Relaxed surfaces of ZnIr3 (R-3m)

Miller indices refer to the conventional cell with roughly a = 2.7 Å, c = 26.4 Å. A slab's termination, or an adsorbate's site, needn't be the most stable one. Unless it was free, the lattice is the bulk crystal's, which may come from another functional.

A (10-14) slab (21 Ir and 7 Zn atoms), relaxed in r2SCAN:
28
Lattice="2.7278 0 0 0 9.2623 0 0 0 27.6647" pbc="T T F"
Zn 1.364 8.469 6.944
Ir 0 1.535 7.245
Ir 0 6.141 7.225
Ir 1.364 3.843 7.264
Zn 0 9.217 9.324
Ir 1.364 2.249 9.429
Ir 0 4.625 9.42
Ir 1.364 6.974 9.377
Zn 1.364 0.775 11.598
Ir 0 3.087 11.623
Ir 1.364 5.411 11.61
Ir 0 7.754 11.589
Zn 0 1.607 13.832
Ir 0 6.238 13.832
Ir 1.364 8.572 13.812
Ir 1.364 3.904 13.852
Ir 0 0.126 16.042
Zn 1.364 2.438 16.067
Ir 0 4.722 16.076
Ir 1.364 7.064 16.054
Ir 1.364 0.965 18.236
Ir 0 7.851 18.245
Zn 0 3.259 18.341
Ir 1.364 5.502 18.287
Ir 0 1.679 20.42
Ir 0 6.334 20.44
Ir 1.364 8.633 20.401
Zn 1.364 4.007 20.72

A (0001) slab (6 Ir and 2 Zn atoms), relaxed in r2SCAN with the first 4 atoms held:
8
Lattice="2.7278 0 0 -1.3639 2.3623 0 0 0 29.586" pbc="T T F"
Ir 1.364 0.787 11.515
Ir 0 0 13.716
Zn 0 1.575 15.87
Ir 1.364 0.787 18.025
Zn 0 0 7.155
Ir 0 1.575 9.305
Ir 0 0 20.214
Ir 0 1.575 22.381

A (20-25) slab (54 Ir and 18 Zn atoms), relaxed in r2SCAN:
72
Lattice="2.7278 0 0 0 35.7199 0 0 0 24.6889" pbc="T T F"
Zn 0 0.144 7.272
Ir 1.364 2.368 7.546
Ir 0 20.576 7.455
Ir 0 4.643 7.823
Ir 1.364 22.744 7.8
Ir 1.364 6.913 8.082
Zn 0 9.235 8.085
Zn 1.364 27.233 8.085
Ir 0 24.959 8.153
Ir 1.364 11.472 8.694
Ir 0 29.398 8.714
Ir 0 13.744 8.968
Ir 1.364 31.652 9.008
Zn 0 18.3 9.119
Ir 0 33.931 9.108
Ir 1.364 16.016 9.18
Zn 1.364 0.493 9.483
Ir 1.364 20.582 9.67
Ir 0 2.764 9.783
Ir 1.364 5.114 10.068
Ir 0 23.019 10.068
Ir 0 7.446 10.316
Ir 1.364 25.367 10.39
Zn 1.364 9.675 10.557
Zn 0 27.585 10.623
Ir 0 11.945 10.96
Ir 1.364 29.833 10.981
Ir 1.364 14.302 11.211
Ir 0 32.186 11.248
Ir 0 16.632 11.425
Ir 1.364 34.487 11.441
Zn 1.364 18.891 11.637
Zn 0 1.059 11.78
Ir 0 21.172 11.991
Ir 1.364 3.327 12.076
Ir 0 5.637 12.344
Ir 1.364 23.497 12.344
Ir 1.364 7.947 12.613
Ir 0 25.821 12.697
Zn 0 10.214 12.909
Zn 1.364 28.103 13.051
Ir 1.364 12.507 13.248
Ir 0 30.361 13.264
Ir 0 14.808 13.441
Ir 1.364 32.691 13.478
Ir 1.364 17.16 13.708
Ir 0 35.048 13.729
Zn 1.364 1.598 14.132
Zn 0 19.409 14.066
Ir 1.364 21.626 14.299
Ir 0 3.827 14.373
Ir 1.364 6.159 14.621
Ir 0 23.974 14.621
Ir 0 8.509 14.906
Ir 1.364 26.411 15.019
Zn 1.364 10.781 15.206
Ir 1.364 30.977 15.509
Ir 0 13.063 15.58
Zn 0 28.694 15.57
Ir 1.364 15.341 15.681
Ir 0 33.249 15.721
Ir 0 17.595 15.975
Ir 1.364 35.521 15.995
Ir 0 22.034 16.536
Zn 0 2.039 16.604
Ir 1.364 4.361 16.607
Zn 1.364 19.76 16.604
Ir 0 6.631 16.866
Ir 1.364 24.249 16.889
Ir 1.364 8.906 17.143
Ir 0 26.417 17.234
Zn 0 11.129 17.417

A (10-17) slab (42 Ir and 14 Zn atoms), relaxed in r2SCAN:
56
Lattice="2.7278 0 0 0 20.6157 0 0 0 28.2933" pbc="T T F"
Zn 0 20.294 7.028
Ir 1.364 18.246 7.741
Ir 0 7.987 7.782
Ir 1.364 5.802 8.277
Ir 0 16.053 8.277
Ir 0 3.57 8.741
Ir 1.364 13.83 8.762
Zn 1.364 1.277 8.897
Zn 0 11.535 8.88
Ir 1.364 9.373 9.584
Ir 0 19.654 9.627
Ir 0 7.062 10.216
Ir 1.364 17.354 10.208
Ir 1.364 4.733 10.728
Ir 0 15.041 10.731
Zn 0 2.459 11.103
Zn 1.364 12.758 11.116
Ir 1.364 0.256 11.608
Ir 0 10.567 11.623
Ir 1.364 8.306 12.153
Ir 0 18.595 12.168
Ir 0 6.031 12.68
Ir 1.364 16.329 12.693
Zn 1.364 3.764 13.133
Zn 0 14.07 13.144
Ir 0 1.531 13.611
Ir 1.364 11.843 13.622
Ir 0 9.575 14.147
Ir 1.364 19.883 14.147
Ir 1.364 7.308 14.672
Ir 0 17.62 14.682
Zn 0 5.081 15.149
Zn 1.364 15.387 15.16
Ir 1.364 2.821 15.6
Ir 0 13.12 15.613
Ir 0 0.555 16.125
Ir 1.364 10.845 16.14
Ir 0 8.584 16.671
Ir 1.364 18.895 16.685
Zn 1.364 6.392 17.178
Zn 0 16.691 17.19
Ir 0 4.109 17.562
Ir 1.364 14.418 17.565
Ir 1.364 1.797 18.085
Ir 0 12.089 18.078
Ir 1.364 9.777 18.71
Ir 0 20.112 18.666
Zn 0 7.615 19.413
Zn 1.364 17.873 19.397
Ir 1.364 5.321 19.531
Ir 0 15.581 19.552
Ir 0 3.097 20.016
Ir 1.364 13.348 20.016
Ir 0 11.164 20.511
Ir 1.364 0.904 20.552
Zn 0 19.473 21.265

A (20-25) slab (27 Ir and 9 Zn atoms), relaxed in r2SCAN with the first 14 atoms held:
36
Lattice="2.7278 0 0 -1.3639 17.86 0 0 0 24.3958" pbc="T T F"
Ir 0 7.436 10.323
Zn 1.364 9.711 10.616
Ir 0 11.986 10.909
Ir 1.364 14.306 11.192
Ir 0 16.626 11.475
Zn 0 1.042 11.768
Ir 1.364 3.317 12.061
Ir 0 5.637 12.344
Ir 1.364 7.957 12.627
Zn 0 10.232 12.92
Ir 1.364 12.507 13.214
Ir 0 14.827 13.497
Ir 1.364 17.147 13.779
Zn 1.364 1.562 14.073
Zn 0 0.15 7.262
Ir 1.364 2.37 7.532
Ir 0 4.644 7.819
Ir 1.364 6.914 8.089
Zn 0 9.239 8.121
Ir 1.364 11.483 8.671
Ir 0 13.774 8.953
Ir 1.364 16.067 9.119
Zn 1.364 0.477 9.48
Ir 0 2.754 9.768
Ir 1.364 5.108 10.064
Ir 0 3.793 14.352
Ir 1.364 6.144 14.605
Ir 0 8.562 14.939
Zn 1.364 10.825 15.485
Ir 0 13.082 15.478
Ir 1.364 15.346 15.742
Ir 0 17.62 16.021
Zn 0 1.952 16.617
Ir 1.364 4.247 16.57
Ir 0 6.472 16.866
Ir 1.364 8.648 17.164

A (10-17) slab (21 Ir and 7 Zn atoms), relaxed in r2SCAN with the first 10 atoms held:
28
Lattice="2.7278 0 0 -1.3639 10.3079 0 0 0 27.8065" pbc="T T F"
Ir 1.364 0.285 11.639
Ir 1.364 8.312 12.15
Ir 0 6.031 12.662
Zn 1.364 3.79 13.149
Ir 0 1.548 13.635
Ir 0 9.575 14.147
Ir 1.364 7.295 14.658
Zn 0 5.053 15.145
Ir 1.364 2.811 15.632
Ir 0 0.531 16.143
Zn 1.364 10.038 7.028
Ir 0 7.992 7.734
Ir 1.364 5.797 8.258
Ir 0 3.568 8.736
Zn 1.364 1.296 8.911
Ir 1.364 9.385 9.632
Ir 0 7.078 10.193
Ir 1.364 4.752 10.708
Zn 0 2.481 11.116
Ir 0 8.567 16.669
Zn 1.364 6.376 17.179
Ir 0 4.111 17.572
Ir 1.364 1.775 18.083
Ir 1.364 9.769 18.709
Zn 0 7.594 19.411
Ir 1.364 5.286 19.555
Ir 0 3.052 20.018
Ir 1.364 0.858 20.513

A (01-18) slab (21 Ir and 7 Zn atoms), relaxed in r2SCAN:
28
Lattice="2.7278 0 0 0 10.7495 0 0 0 25.8319" pbc="T T F"
Zn 0 2.447 7.062
Ir 0 5.132 7.233
Ir 0 7.827 7.333
Ir 0 10.539 7.271
Ir 1.364 3.726 9.037
Zn 1.364 1.097 9.052
Ir 1.364 6.428 9.099
Ir 1.364 9.183 9.125
Ir 0 2.361 10.974
Ir 0 5.056 10.999
Ir 0 7.761 11.034
Zn 0 10.452 11.022
Ir 1.364 0.973 12.9
Ir 1.364 3.665 12.916
Ir 1.364 6.357 12.932
Zn 1.364 9.04 12.916
Ir 0 2.274 14.833
Zn 0 7.628 14.81
Ir 0 10.319 14.798
Ir 0 4.969 14.858
Ir 1.364 0.902 16.733
Ir 1.364 8.897 16.707
Ir 1.364 3.604 16.795
Zn 1.364 6.233 16.779
Ir 0 10.253 18.499
Ir 0 2.198 18.599
Ir 0 7.541 18.561
Zn 0 4.883 18.769

A (01-12) slab (21 Ir and 7 Zn atoms), relaxed in r2SCAN:
28
Lattice="2.7278 0 0 0 8.8515 0 0 0 30.6005" pbc="T T F"
Ir 0 1.555 7.369
Zn 0 7.898 8.293
Ir 1.364 3.52 8.432
Ir 0 5.561 9.395
Ir 1.364 1.043 9.535
Zn 1.364 7.526 10.624
Ir 0 3.118 10.704
Ir 1.364 5.179 11.747
Ir 0 0.656 11.842
Ir 1.364 2.704 12.969
Zn 0 7.148 12.977
Ir 0 4.762 14.08
Ir 1.364 0.278 14.187
Ir 0 2.324 15.3
Zn 1.364 6.75 15.3
Ir 1.364 4.371 16.413
Ir 0 8.738 16.521
Ir 1.364 1.945 17.632
Zn 0 6.352 17.623
Ir 0 3.993 18.758
Ir 1.364 8.321 18.853
Ir 0 1.531 19.897
Zn 1.364 5.974 19.977
Ir 1.364 3.606 21.066
Ir 0 7.939 21.206
Ir 1.364 1.129 22.168
Zn 0 5.602 22.308
Ir 0 3.093 23.232

A (1 1 -2 12) slab (27 Ir and 9 Zn atoms), relaxed in r2SCAN:
36
Lattice="4.7246 0 0 1.5749 10.2777 0 0 0 23.5914" pbc="T T F"
Zn 4.135 3.815 7.111
Ir 3.195 6.357 7.322
Ir 4.727 1.224 7.38
Ir 2.403 8.939 7.41
Zn 1.71 3.075 8.036
Ir 2.402 0.492 8.23
Ir 5.536 5.632 8.313
Ir 4.747 8.173 8.283
Ir 3.132 4.854 9.443
Zn 3.949 2.363 9.493
Ir 2.333 7.454 9.546
Ir 6.249 10.06 9.561
Zn 1.602 1.587 10.586
Ir 0.81 4.118 10.613
Ir 4.726 6.704 10.672
Ir 3.933 9.315 10.691
Zn 3.937 0.866 11.796
Ir 3.157 3.426 11.758
Ir 2.362 6.005 11.796
Ir 1.567 8.584 11.833
Ir 0.791 2.695 12.9
Ir 4.724 5.306 12.92
Zn 1.548 0.146 13.005
Ir 3.915 7.892 12.979
Ir 3.2 1.95 14.031
Ir 2.391 4.557 14.045
Ir 1.593 7.157 14.149
Zn 5.5 9.647 14.098
Ir 4.702 3.838 15.308
Ir 3.913 6.378 15.278
Ir 0.748 1.24 15.361
Zn 3.015 8.935 15.556
Ir 3.148 0.508 16.211
Ir 2.322 3.071 16.182
Ir 1.53 5.654 16.269
Zn 5.315 8.196 16.481

A (2 1 -3 13) slab (78 Ir and 26 Zn atoms), relaxed in r2SCAN:
104
Lattice="9.6556 0 0 2.3118 14.2476 0 0 0 24.9278" pbc="T T F"
Zn 9.653 0.334 7.244
Ir 3.89 7.809 7.531
Ir 2.585 0.71 7.567
Ir 5.172 1.347 7.757
Zn 0.793 2.68 7.776
Ir 6.354 8.47 7.761
Zn 1.939 9.626 7.815
Ir 7.775 1.962 7.869
Ir 8.896 9.061 7.893
Ir 3.384 3.134 8.296
Ir 4.546 10.261 8.311
Ir 5.961 3.777 8.515
Zn 1.502 5.07 8.518
Ir 7.134 10.899 8.526
Zn 2.676 12.127 8.53
Ir 9.728 11.447 8.645
Ir 8.567 4.355 8.653
Ir 4.103 5.605 8.875
Ir 5.298 12.715 8.902
Ir 6.75 6.201 9.19
Ir 7.921 13.326 9.176
Ir 10.511 13.928 9.306
Ir 9.319 6.818 9.355
Zn 2.213 7.444 9.461
Zn 1.133 0.331 9.634
Ir 3.724 0.946 9.878
Ir 4.859 8.068 9.885
Ir 6.396 1.544 10.048
Ir 7.542 8.673 10.075
Ir 9.01 2.207 10.186
Ir 10.171 9.316 10.177
Zn 1.905 2.864 10.401
Zn 3.052 9.967 10.401
Ir 4.501 3.47 10.726
Ir 5.653 10.593 10.736
Ir 7.137 4.091 10.9
Ir 8.299 11.213 10.905
Ir 9.778 4.696 11.03
Ir 10.932 11.815 11.028
Zn 2.7 5.333 11.155
Zn 3.854 12.437 11.175
Ir 5.27 5.942 11.486
Ir 6.434 13.068 11.475
Ir 9.069 13.688 11.641
Ir 7.911 6.566 11.655
Ir 9.372 0.041 11.8
Ir 10.533 7.165 11.804
Zn 3.453 7.785 12.035
Zn 2.317 0.675 12.056
Ir 4.908 1.298 12.297
Ir 6.061 8.422 12.295
Ir 7.523 1.91 12.459
Ir 8.682 9.038 12.469
Ir 0.489 2.527 12.633
Ir 1.642 9.651 12.631
Zn 3.097 3.163 12.893
Zn 4.233 10.274 12.872
Ir 5.673 3.784 13.124
Ir 6.834 10.907 13.128
Ir 8.295 4.383 13.273
Ir 9.448 11.508 13.287
Ir 1.28 5.007 13.441
Ir 2.428 12.129 13.453
Zn 3.851 5.616 13.773
Zn 5.008 12.759 13.753
Ir 6.428 6.253 13.898
Ir 7.586 13.382 13.9
Ir 9.068 6.858 14.028
Ir 10.218 13.984 14.022
Ir 0.897 0.356 14.192
Ir 2.049 7.478 14.202
Zn 3.498 0.982 14.527
Zn 4.645 8.084 14.527
Ir 7.196 8.742 14.742
Ir 6.035 1.632 14.751
Ir 8.664 2.275 14.853
Ir 9.81 9.404 14.88
Ir 1.691 2.881 15.043
Ir 2.826 10.003 15.05
Zn 5.417 10.618 15.294
Zn 4.337 3.505 15.466
Ir 6.887 4.13 15.573
Ir 8.007 11.269 15.622
Ir 9.456 4.748 15.738
Ir 10.596 11.871 15.752
Ir 3.564 12.481 16.026
Ir 2.447 5.343 16.052
Ir 7.639 6.594 16.274
Ir 8.79 13.749 16.283
Ir 9.072 0.049 16.402
Zn 5.048 5.879 16.41
Ir 10.244 7.172 16.413
Zn 6.186 13.069 16.398
Ir 2.004 0.688 16.616
Ir 3.166 7.814 16.632
Ir 7.309 1.888 17.035
Zn 4.612 1.323 17.113
Ir 8.43 8.987 17.059
Ir 9.851 2.478 17.167
Zn 5.757 8.269 17.151
Ir 11.033 9.601 17.171
Ir 2.66 3.14 17.397
Ir 3.965 10.239 17.361
Zn 6.552 10.615 17.684
